Relaxed structures from a DFT study of these cases:
- P on Si's site with added H near the interface of HfO2/SiO2 on Si0.75Ge0.25(001) strained to Si
- P on Si's site near the interface of HfO2/SiO2 on Si0.75Ge0.25(001) strained to Si

They can include metastable forms and reference structures, such as a clean host or a free molecule. Learned potentials proposed many of the starting structures, and made any amorphous part.

A periodic cell (Ge22H5Hf33O130PSi99, charge +1, net moment 1 μB), relaxed in HSE06:
290
Lattice="10.8885 0 0 0 10.8885 0 1.0626 -0.3853 38.1647" pbc="T T T"
O 2.843 2.765 0.121
Si 4.049 3.859 0.231
O 8.312 8.144 0.169
Si 9.48 9.271 0.207
Si 1.597 1.746 0.333
Si 1.999 7.063 0.29
Si 4.067 9.395 0.277
Si 7.206 6.987 0.405
Si 7.498 1.803 0.495
Si 9.134 3.567 0.495
Ge 2.827 0.058 1.544
Si 0.246 8.138 1.501
Si 8.515 0.053 1.635
Si 5.675 2.775 1.618
Si 3.07 5.51 1.634
Ge 5.582 8.182 1.627
Ge 8.302 5.391 1.734
Ge 0.061 2.751 1.765
Si 4.291 1.373 2.937
Ge 1.552 4.216 2.984
Si 9.81 6.79 2.955
Si 1.518 9.522 2.966
Ge 7.014 9.618 2.96
Si 6.914 4.096 3.132
Si 4.333 6.806 3.106
Si 9.762 1.292 3.174
Ge 2.922 2.736 4.343
Ge 8.398 8.16 4.331
Si 5.606 0.039 4.365
Si 8.344 2.718 4.415
Si 0.198 5.506 4.425
Si 2.909 8.201 4.358
Si 5.651 5.476 4.506
Si 0.257 10.842 4.461
Si 6.968 1.372 5.729
Si 1.563 6.855 5.735
Si 1.579 1.368 5.794
Si 4.256 4.103 5.76
Si 9.733 4.096 5.767
Si 7.04 6.836 5.813
Si 4.28 9.544 5.759
Si 9.736 9.519 5.755
Si 2.956 0.038 7.147
Ge 8.349 0.012 7.103
Si 0.201 2.732 7.15
Ge 5.6 2.713 7.121
Ge 2.91 5.481 7.128
Ge 11.063 8.146 7.146
Si 8.409 5.475 7.151
Si 5.654 8.196 7.157
Si 9.717 1.367 8.508
Si 1.554 4.109 8.514
Ge 6.989 4.118 8.508
Si 4.31 6.809 8.525
Ge 1.557 9.565 8.52
Si 7.007 9.557 8.534
Si 4.283 1.366 8.563
Si 9.72 6.8 8.575
Si 5.666 0.024 9.917
Si 11.016 -0.001 9.881
Ge 8.337 2.71 9.933
Si 2.933 2.775 9.875
Si 5.638 5.461 9.923
Si 11.113 5.45 9.902
Ge 2.956 8.168 9.924
Si 8.357 8.204 9.897
Si 1.528 1.386 11.101
Si 9.738 4.101 11.222
Si 6.966 6.868 11.229
Si 4.287 4.112 11.324
Si 1.568 6.796 11.297
Si 4.363 9.542 11.265
Si 9.678 9.549 11.324
Si 6.988 1.331 11.384
Ge 2.941 0.095 12.455
Ge 11.042 2.643 12.524
Ge 8.469 5.609 12.53
Si 11.115 8.199 12.64
P 5.588 2.679 12.707
Si 2.959 5.523 12.709
Ge 5.667 8.178 12.734
Si 8.312 -0.051 12.809
H 7.526 4.7 13.486
Si 1.647 9.6 13.847
Ge 1.52 4.069 13.872
Si 4.257 1.327 14.02
Si 9.758 1.299 14.04
Si 9.78 6.891 14.053
Si 4.221 6.909 14.175
Ge 7.011 9.476 14.352
Si 6.506 3.6 14.608
Si 2.64 2.534 15.211
Si 10.826 5.171 15.195
Si 0.553 0.176 15.271
Si 3.245 8.782 15.34
Si 8.637 2.842 15.356
Si 5.051 10.429 15.367
Si 5.745 5.701 15.48
O 9.629 4.117 15.649
Si 8.224 7.75 15.599
O 1.608 1.357 15.667
O 7.118 6.554 15.69
H 0.672 5.71 16.351
O 3.058 3.306 16.564
O 11.189 10.269 16.677
H 5.281 0.022 16.756
O 8.294 2.078 16.752
O 2.459 8.673 16.798
O 5.091 5.536 16.956
O 8.824 7.967 17.106
Si 1.254 9.375 17.666
O 6.555 3.615 17.884
Si 2.615 3.354 18.127
Si 7.893 2.729 18.187
O 10.067 5.894 18.179
O 1.106 3.982 18.254
Si 5.357 4.646 18.28
O 11.174 8.258 18.305
Si 9.764 7.472 18.357
O 2.668 1.863 18.706
O 9.261 3.478 18.66
O 3.891 4.138 18.777
O 1.93 10.252 18.836
Si 10.542 4.488 18.85
O 7.369 1.612 19.2
O 5.997 5.51 19.473
Si 2.058 0.744 19.69
O 9.003 7.738 19.78
O 0.568 1.275 20.061
O 6.652 10.108 20.139
Si 7.513 0.578 20.432
O 10.752 4.729 20.411
O 9.116 0.305 20.546
O 2.932 0.574 21.024
Si 6.398 5.176 21.008
Si 10.376 1.041 21.215
O 7.835 4.519 21.279
Si 9.198 7.988 21.381
Hf 5.997 8.817 21.473
O 5.282 4.159 21.623
O 6.387 6.665 21.667
O 10.374 8.941 21.73
O 7.092 1.201 21.844
O 3.255 5.761 21.833
Hf 9.722 4.467 22.021
O 4.155 8.23 22.019
O 10.03 2.421 22.063
O 9.315 6.581 22.229
O 7.86 8.574 22.196
O 2.86 3.147 22.34
O 1.562 7.707 22.305
Si 3.887 4.374 22.373
O 10.998 0.269 22.496
Si 3.023 7.195 22.529
O 5.401 10.272 22.753
Hf 3.146 1.037 22.948
O 11.286 4.815 23.325
Hf 0.695 9.232 23.28
O 2.586 9.961 23.44
Hf 7.582 6.651 23.499
Hf 6.58 0.846 23.724
O 4.895 1.944 23.754
O 1.58 1.814 23.872
O 3.835 4.61 24.022
O 6.476 5.024 23.989
Hf 10.433 1.537 24.123
O 8.861 4.873 24.112
O 8.407 1.99 24.183
O 3.354 7.223 24.201
O 5.881 7.622 24.205
Hf 1.843 3.826 24.349
Hf 4.436 9.201 24.302
O 11.467 7.828 24.816
Hf 10.428 6.037 24.907
O 10.641 10.606 24.899
O 8.733 7.447 24.954
O 6.215 10.152 25.073
O 3.709 0.33 25.226
Hf 7.499 3.615 25.184
Hf 5.044 5.926 25.155
O 11.008 3.062 25.423
O 1.378 5.483 25.63
O 6.576 1.678 25.71
Hf 4.539 2.192 25.883
O 2.712 3.001 26.058
O 5.584 4.011 26.089
Hf 2.156 7.317 26.176
O 3.707 8.775 26.195
O 6.699 6.267 26.491
O 3.756 6.031 26.672
O 8.605 9.767 26.692
O 9.786 5.995 26.778
Hf 6.82 -0.252 26.938
O 1.454 0.771 27.02
Hf 8.299 7.582 26.955
O 1.277 9.116 27.036
Hf 10.524 10.425 26.954
O 7.985 3.754 27.077
Hf 3.014 10.469 27.078
O 9.928 1.455 27.207
Hf 0.933 2.707 27.329
O 4.69 0.888 27.513
O 6.509 8.809 27.732
Hf 6.51 4.916 28.063
O 1.941 6.898 28.231
O 9.971 7.93 28.191
O 7.261 1.133 28.357
O 10.385 3.909 28.369
Hf 8.871 2.494 28.546
O 2.242 3.778 28.484
O 4.909 3.668 28.621
Hf 3.374 5.464 28.654
O 8.021 6.171 28.712
Hf 9.953 5.853 28.916
O 5.215 6.386 29.012
O 2.766 9.713 29.036
O 10.621 10.324 29.033
Hf 0.83 8.506 29.14
Hf 5.595 1.879 29.367
O 0.921 1.862 29.522
O 7.296 3.462 29.574
Hf 5.77 8.322 29.56
O 5.403 10.47 29.807
O 3.733 1.501 30.065
O 11.065 6.931 30.279
O 9.267 1.867 30.434
Hf 2.356 2.962 30.366
O 2.896 5.098 30.538
O 7.381 8.207 30.543
Hf 10.892 0.479 30.746
Hf 3.61 10.357 30.683
O 9.541 4.642 30.92
O 0.902 9.352 31.048
O 4.411 8.472 31.061
O 5.856 2.487 31.409
Hf 7.929 3.232 31.562
O 1.948 0.839 31.764
O 1.064 3.68 31.825
Si 10.585 4.487 32.13
Si 7.715 8.402 32.108
O 3.51 3.38 32.225
O 7.074 4.914 32.249
Hf 11.161 7.856 32.301
O 9.881 0.089 32.44
O 2.399 7.206 32.425
O 9.173 7.84 32.371
O 7.466 9.946 32.487
Hf 2.518 5.18 32.615
Si 4.83 2.591 32.674
O 7.817 1.701 32.803
O 11.242 5.803 32.779
O 6.508 7.584 32.922
O 3.218 9.833 32.864
O 4.252 1.114 33.05
Si 8.413 0.24 33.088
O 4.733 5.945 33.107
Hf 4.059 7.946 33.123
Si 2.746 0.466 33.151
O 9.777 3.575 33.24
Si 6.38 5.934 33.252
O 5.428 3.304 34.014
O 11.195 8.702 34.1
O 1.922 0.775 34.468
O 2.439 5.189 34.58
O 8.268 0.054 34.712
O 7.19 5.836 34.667
Si 9.986 3.42 34.894
O 3.424 7.599 34.984
O 11.51 2.873 35.246
O 8.802 2.487 35.437
O 9.631 4.893 35.443
O 9.269 7.449 35.419
O 3.488 2.519 35.507
Si 5.112 2.777 35.535
Si 10.764 8.122 35.527
Si 1.956 1.945 35.594
Si 8.491 6.046 35.621
Si 2.446 6.438 35.597
Si 7.808 1.228 35.715
O 6.198 1.555 35.67
O 11.834 6.972 35.901
O 5.442 3.763 36.797
O 10.813 9.194 36.783
O 1.865 1.247 37.056
O 2.852 5.86 37.07
O 7.87 5.98 37.122
O 8.111 0.766 37.227
H 5.784 9.583 37.239
H 10.7 3.62 37.348
O 4.007 7.921 37.986
